Relaxed structures from a DFT study of the aqueous cleavage of the Si-O bond of Si(OH)3-OAl(OH)3⁻ (a cluster model of a silicate of Al) by HF with H3O⁺; 3 further explicit waters, its parts already together

They can include metastable forms and fragments. Learned potentials proposed many of the starting structures.

The reactants' complex (1 Al, 1 F, 16 H, 11 O and 1 Si atoms, singlet), relaxed in B3LYP-D4 in a continuum of water:
30
pbc="F F F"
O 0.454 0.032 -1.739
Al 1.101 1.028 -0.368
O 1.354 -0.111 1.027
O 2.676 1.638 -0.726
O -0.148 2.118 0.092
Si -1.675 2.462 0.432
O -2.731 1.868 -0.656
O -1.935 1.839 1.951
O -1.996 4.073 0.437
F -1.959 -0.344 -1.745
O -2.2 -1.987 0.288
O 2.812 -2.268 0.473
O -0.805 -0.693 2.227
O 1.764 -2.2 -2.11
H -0.575 -0.151 -1.774
H 0.501 -0.386 1.551
H 2.809 2.166 -1.524
H -2.486 1.005 -1.097
H -2.816 1.944 2.341
H -1.572 4.62 1.115
H 2.6 -3.063 0.99
H -2.119 -1.402 -0.512
H -1.809 -2.834 0.025
H 1.917 -0.924 0.88
H 3.77 -2.144 0.578
H 2.218 -2.301 -1.243
H -1.252 0.183 2.251
H -1.318 -1.212 1.552
H 0.947 -0.824 -1.95
H 2.474 -2.133 -2.767

The products' complex (1 Al, 1 F, 16 H, 11 O and 1 Si atoms, singlet), relaxed in B3LYP-D4 in a continuum of water:
30
pbc="F F F"
O -0.278 -0.237 2.873
Al 0.643 0.331 1.488
O 2.146 1.175 1.852
O -0.332 1.462 0.483
O 0.892 -1.083 0.456
Si -2.315 -1.209 -1.054
O -0.769 -1.527 -1.456
O -2.509 0.333 -0.585
O -2.957 -2.274 -0.016
F -3.165 -1.4 -2.407
O 0.988 2.048 -1.609
O -2.059 -2.207 2.478
O 3.276 1.917 -0.457
O 0.562 0.092 -3.222
H -0.623 0.416 3.496
H 2.735 0.8 2.52
H -0.631 2.273 0.92
H -0.077 -1.398 -0.715
H -1.718 0.801 -0.195
H -2.625 -2.261 0.93
H 1.8 -1.281 0.187
H 1.949 1.985 -1.247
H 0.835 1.287 -2.281
H 0.393 1.845 -0.783
H -1.593 -3.027 2.699
H -1.391 -1.479 2.628
H 2.954 1.62 0.443
H 3.845 1.202 -0.78
H 0.031 -0.54 -2.678
H -0.008 0.339 -3.968

An intermediate (1 Al, 1 F, 16 H, 11 O and 1 Si atoms, singlet), relaxed in B3LYP-D4 in a continuum of water:
30
pbc="F F F"
O -2.427 -1.678 -0.148
Al -1.396 -0.314 -0.431
O -1.996 0.844 -1.708
O -1.353 0.731 1.065
O 0.159 -0.772 -0.947
Si 1.762 -0.596 -0.679
O 2.869 -1.539 -1.521
O 2.295 0.438 0.56
O 1.905 0.704 -1.853
F 1.715 -1.911 0.577
O -1.025 -0.676 3.209
O -0.574 -2.869 1.673
O 0.555 2.481 0.953
O -0.095 2.216 -2.556
H -3.312 -1.548 0.218
H -1.242 1.467 -2.122
H -1.259 0.237 1.953
H 3.06 -2.376 -1.075
H 2.376 -0.011 1.414
H 2.78 1.11 -1.909
H 0.482 2.998 0.136
H -0.862 -1.549 2.757
H -2.807 1.362 -1.576
H -1.832 -0.801 3.732
H 0.253 -2.561 1.235
H -1.286 -2.64 1.035
H 1.279 1.822 0.781
H -0.66 1.479 1.052
H 0.707 1.649 -2.304
H -0.071 2.302 -3.521

An intermediate (1 Al, 1 F, 16 H, 11 O and 1 Si atoms, singlet), relaxed in B3LYP-D4 in a continuum of water:
30
pbc="F F F"
O -2.378 -1.769 -0.078
Al -1.462 -0.345 -0.517
O -2.082 0.693 -1.791
O -1.375 0.717 0.99
O 0.138 -0.818 -0.958
Si 1.706 -0.76 -0.604
O 2.816 -1.576 -1.531
O 2.256 0.418 0.456
O 1.897 0.632 -2
F 1.692 -1.972 0.617
O -0.932 -0.591 3.197
O -0.672 -2.891 1.78
O 0.458 2.544 0.64
O -0.059 2.406 -2.091
H -3.301 -1.675 0.194
H -0.892 1.854 -2.084
H -1.232 0.253 1.881
H 3.109 -2.41 -1.137
H 2.393 0.092 1.358
H 2.746 1.102 -2.022
H 0.292 2.722 -0.312
H -0.846 -1.499 2.799
H -2.964 1.076 -1.693
H -1.695 -0.638 3.793
H 0.179 -2.665 1.354
H -1.349 -2.608 1.116
H 1.204 1.901 0.625
H -0.712 1.484 0.929
H 1.173 1.329 -2.05
H -0.111 2.994 -2.86

An intermediate (1 Al, 1 F, 16 H, 11 O and 1 Si atoms, singlet), relaxed in B3LYP-D4 in a continuum of water:
30
pbc="F F F"
O 1.614 2.568 -1.186
Al 0.772 1.894 0.198
O 1.561 2.17 1.739
O -0.932 2.308 0.101
O 0.807 0.073 0.116
Si 0.722 -1.295 1.323
O 1.663 -2.184 0.274
O -0.991 -1.301 1.065
O 1.318 -0.371 2.546
F 0.503 -2.616 2.366
O 0.756 1.659 -3.566
O -2.623 -2.992 2.16
O -2.164 0.071 -0.621
O -0.066 -0.577 -2.326
H 2.579 2.613 -1.148
H 1.242 2.871 2.323
H -1.194 3.173 -0.241
H 1.798 -3.1 0.556
H -1.523 -0.697 0.345
H 1.484 0.587 2.355
H -2.4 -3.192 3.084
H 1.513 1.569 -4.164
H 1.128 2.043 -2.724
H 0.587 -0.245 -0.806
H 0.179 -1.402 -2.772
H -3.521 -2.622 2.196
H -1.639 -0.186 -1.411
H -1.821 0.985 -0.397
H -1.598 -1.974 1.521
H 0.248 0.168 -2.907

An intermediate (1 Al, 1 F, 16 H, 11 O and 1 Si atoms, singlet), relaxed in B3LYP-D4 in a continuum of water:
30
pbc="F F F"
O -2.628 0.805 0.907
Al -1.111 -0.002 1.17
O -1.164 -1.642 0.357
O -0.465 -0.349 2.746
O 0.015 1.011 0.202
Si 0.007 1.413 -1.596
O -1.653 1.22 -1.658
O 0.688 2.885 -1.202
O 1.009 0.078 -1.823
F 0.032 1.757 -3.273
O 1.28 -2.147 -0.243
O -2.364 -1.464 -1.961
O 2.413 1.261 1.282
O 2.056 -1.255 2.276
H -3.462 0.335 1.038
H -1.69 -1.664 -0.509
H -0.426 0.361 3.402
H -2.144 1.212 -0.805
H 0.897 3.43 -1.974
H 1.282 -0.05 -2.743
H 0.927 1.143 0.605
H 1.319 -1.337 -0.808
H -0.222 -1.978 0.125
H 1.7 -1.896 0.611
H -2.207 -0.495 -2.049
H -3.328 -1.57 -1.955
H 3.107 1.31 0.607
H 2.49 0.358 1.674
H 1.148 -1.008 2.595
H 2.493 -1.722 3.004
